Relaxed structures: CaSnP2O8

In CaSnP2O8, one Sn atom in 4 was replaced by Sb or Pb. All runs used one cell of 48 atoms, in which the atoms and the lattice relaxed.

Sb substituting for Sn in CaSnP2O8 (C2/m), 1 in 4, spin-polarized, relaxed in HSE06:
{"group": "C2/m", "cell": {"a": 14.495, "b": 10.575, "c": 10.789, "beta": 131.41}, "sites": [["Ca", "4h", 0, 0.25, 0.5], ["Ca", "4i", 0.2489, 0.5, 0.9953], ["O", "4i", 0.0644, 0.5, 0.7229], ["O", "4i", 0.0679, 0, 0.728], ["O", "4i", 0.094, 0, 0.2423], ["O", "4i", 0.0996, 0.5, 0.2507], ["O", "8j", 0.1217, 0.1287, 0.0324], ["O", "8j", 0.1268, 0.3681, 0.0317], ["O", "8j", 0.1278, 0.1204, 0.4668], ["O", "8j", 0.1307, 0.3794, 0.4726], ["O", "8j", 0.1568, 0.2518, 0.2568], ["O", "8j", 0.1804, 0.2555, 0.7713], ["P", "4i", 0.0651, 0, 0.3554], ["P", "4i", 0.0687, 0.5, 0.3619], ["P", "8j", 0.1866, 0.2481, 0.1447], ["Sb", "2b", 0, 0.5, 0], ["Sn", "2a", 0, 0, 0], ["Sn", "4f", 0.25, 0.25, 0.5]]}

Sb substituting for Sn in CaSnP2O8 (C2/m), 1 in 4, spin-polarized, relaxed in PBEsol:
{"group": "C2/m", "cell": {"a": 14.408, "b": 10.599, "c": 10.683, "beta": 131.23}, "sites": [["Ca", "4h", 0, 0.2499, 0.5], ["Ca", "4i", 0.2488, 0.5, 0.9948], ["O", "4i", 0.0654, 0.5, 0.7222], ["O", "4i", 0.0693, 0, 0.7278], ["O", "4i", 0.0989, 0, 0.2471], ["O", "4i", 0.1048, 0.5, 0.2561], ["O", "8j", 0.1213, 0.1281, 0.0276], ["O", "8j", 0.1269, 0.3687, 0.0273], ["O", "8j", 0.1277, 0.1211, 0.471], ["O", "8j", 0.1309, 0.3787, 0.4775], ["O", "8j", 0.1521, 0.2518, 0.2521], ["O", "8j", 0.1792, 0.2557, 0.772], ["P", "4i", 0.0654, 0, 0.3576], ["P", "4i", 0.0693, 0.5, 0.3646], ["P", "8j", 0.1862, 0.2481, 0.1422], ["Sb", "2b", 0, 0.5, 0], ["Sn", "2a", 0, 0, 0], ["Sn", "4f", 0.25, 0.25, 0.5]]}

Sb substituting for Sn in CaSnP2O8 (C2/m), 1 in 4, spin-polarized, relaxed in r2SCAN:
{"group": "C2/m", "cell": {"a": 14.415, "b": 10.589, "c": 10.644, "beta": 131.16}, "sites": [["Ca", "4h", 0, 0.2503, 0.5], ["Ca", "4i", 0.2485, 0.5, 0.994], ["O", "4i", 0.0632, 0.5, 0.7173], ["O", "4i", 0.0674, 0, 0.7244], ["O", "4i", 0.0971, 0, 0.2462], ["O", "4i", 0.1025, 0.5, 0.2549], ["O", "8j", 0.12, 0.1286, 0.027], ["O", "8j", 0.1257, 0.3684, 0.0263], ["O", "8j", 0.129, 0.1207, 0.4716], ["O", "8j", 0.1324, 0.3792, 0.4784], ["O", "8j", 0.1538, 0.2521, 0.2528], ["O", "8j", 0.1813, 0.2559, 0.7757], ["P", "4i", 0.0661, 0, 0.3592], ["P", "4i", 0.0702, 0.5, 0.3667], ["P", "8j", 0.1853, 0.2482, 0.1404], ["Sb", "2b", 0, 0.5, 0], ["Sn", "2a", 0, 0, 0], ["Sn", "4f", 0.25, 0.25, 0.5]]}

Sb substituting for Sn in CaSnP2O8 (C2/m), 1 in 4, spin-polarized, relaxed in r2SCAN+rVV10:
{"group": "C2/m", "cell": {"a": 14.325, "b": 10.575, "c": 10.509, "beta": 131.05}, "sites": [["Ca", "4h", 0, 0.2503, 0.5], ["Ca", "4i", 0.2483, 0.5, 0.9933], ["O", "4i", 0.0625, 0.5, 0.7132], ["O", "4i", 0.0669, 0, 0.7212], ["O", "4i", 0.0995, 0, 0.2492], ["O", "4i", 0.1045, 0.5, 0.2578], ["O", "8j", 0.1185, 0.1285, 0.0226], ["O", "8j", 0.1239, 0.3686, 0.0216], ["O", "8j", 0.1302, 0.1209, 0.4758], ["O", "8j", 0.134, 0.379, 0.483], ["O", "8j", 0.1514, 0.2523, 0.2498], ["O", "8j", 0.182, 0.2557, 0.7793], ["P", "4i", 0.0672, 0, 0.3626], ["P", "4i", 0.0714, 0.5, 0.3704], ["P", "8j", 0.184, 0.2483, 0.1367], ["Sb", "2b", 0, 0.5, 0], ["Sn", "2a", 0, 0, 0], ["Sn", "4f", 0.25, 0.25, 0.5]]}

Pb substituting for Sn in CaSnP2O8 (C2/m), 1 in 4, relaxed in HSE06:
{"group": "C2/m", "cell": {"a": 14.501, "b": 10.583, "c": 10.783, "beta": 131.4}, "sites": [["Ca", "4h", 0, 0.2492, 0.5], ["Ca", "4i", 0.2492, 0.5, 0.9957], ["O", "4i", 0.064, 0.5, 0.7248], ["O", "4i", 0.0676, 0, 0.727], ["O", "4i", 0.0938, 0, 0.2423], ["O", "4i", 0.1029, 0.5, 0.2538], ["O", "8j", 0.1217, 0.1283, 0.0324], ["O", "8j", 0.1279, 0.1205, 0.467], ["O", "8j", 0.128, 0.3673, 0.0317], ["O", "8j", 0.1308, 0.3795, 0.4729], ["O", "8j", 0.1567, 0.2517, 0.2566], ["O", "8j", 0.1803, 0.2566, 0.771], ["P", "4i", 0.0652, 0, 0.3558], ["P", "4i", 0.0693, 0.5, 0.3619], ["P", "8j", 0.1867, 0.2477, 0.1447], ["Pb", "2b", 0, 0.5, 0], ["Sn", "2a", 0, 0, 0], ["Sn", "4f", 0.25, 0.25, 0.5]]}

Pb substituting for Sn in CaSnP2O8 (C2/m), 1 in 4, relaxed in PBEsol:
{"group": "C2/m", "cell": {"a": 14.42, "b": 10.609, "c": 10.683, "beta": 131.22}, "sites": [["Ca", "4h", 0, 0.2491, 0.5], ["Ca", "4i", 0.249, 0.5, 0.9948], ["O", "4i", 0.0647, 0.5, 0.7241], ["O", "4i", 0.0691, 0, 0.7273], ["O", "4i", 0.0986, 0, 0.2469], ["O", "4i", 0.1091, 0.5, 0.2604], ["O", "8j", 0.1214, 0.1277, 0.0279], ["O", "8j", 0.1277, 0.1212, 0.4709], ["O", "8j", 0.129, 0.3677, 0.0278], ["O", "8j", 0.1313, 0.3788, 0.4781], ["O", "8j", 0.152, 0.2519, 0.2519], ["O", "8j", 0.1789, 0.2574, 0.7713], ["P", "4i", 0.0654, 0, 0.3577], ["P", "4i", 0.0703, 0.5, 0.365], ["P", "8j", 0.1865, 0.2475, 0.1425], ["Pb", "2b", 0, 0.5, 0], ["Sn", "2a", 0, 0, 0], ["Sn", "4f", 0.25, 0.25, 0.5]]}

Pb substituting for Sn in CaSnP2O8 (C2/m), 1 in 4, relaxed in r2SCAN:
{"group": "C2/m", "cell": {"a": 14.424, "b": 10.6, "c": 10.641, "beta": 131.15}, "sites": [["Ca", "4h", 0, 0.2495, 0.5], ["Ca", "4i", 0.2486, 0.5, 0.9938], ["O", "4i", 0.0625, 0.5, 0.719], ["O", "4i", 0.0671, 0, 0.7237], ["O", "4i", 0.097, 0, 0.2462], ["O", "4i", 0.1067, 0.5, 0.2591], ["O", "8j", 0.12, 0.1282, 0.0272], ["O", "8j", 0.1273, 0.3673, 0.0264], ["O", "8j", 0.129, 0.1207, 0.4716], ["O", "8j", 0.1328, 0.3793, 0.4791], ["O", "8j", 0.1537, 0.2522, 0.2526], ["O", "8j", 0.1811, 0.2574, 0.7752], ["P", "4i", 0.0662, 0, 0.3594], ["P", "4i", 0.0711, 0.5, 0.3672], ["P", "8j", 0.1856, 0.2476, 0.1405], ["Pb", "2b", 0, 0.5, 0], ["Sn", "2a", 0, 0, 0], ["Sn", "4f", 0.25, 0.25, 0.5]]}

Pb substituting for Sn in CaSnP2O8 (C2/m), 1 in 4, relaxed in r2SCAN+rVV10:
{"group": "C2/m", "cell": {"a": 14.334, "b": 10.585, "c": 10.504, "beta": 131.03}, "sites": [["Ca", "4h", 0, 0.2499, 0.5], ["Ca", "4i", 0.2484, 0.5, 0.9929], ["O", "4i", 0.0617, 0.5, 0.7143], ["O", "4i", 0.0667, 0, 0.7208], ["O", "4i", 0.0994, 0, 0.2492], ["O", "4i", 0.1084, 0.5, 0.2618], ["O", "8j", 0.1185, 0.1281, 0.0228], ["O", "8j", 0.1255, 0.3676, 0.0215], ["O", "8j", 0.1302, 0.121, 0.4757], ["O", "8j", 0.1344, 0.3791, 0.4838], ["O", "8j", 0.1513, 0.2525, 0.2495], ["O", "8j", 0.1819, 0.2572, 0.779], ["P", "4i", 0.0672, 0, 0.3627], ["P", "4i", 0.0723, 0.5, 0.3711], ["P", "8j", 0.1842, 0.2478, 0.1368], ["Pb", "2b", 0, 0.5, 0], ["Sn", "2a", 0, 0, 0], ["Sn", "4f", 0.25, 0.25, 0.5]]}
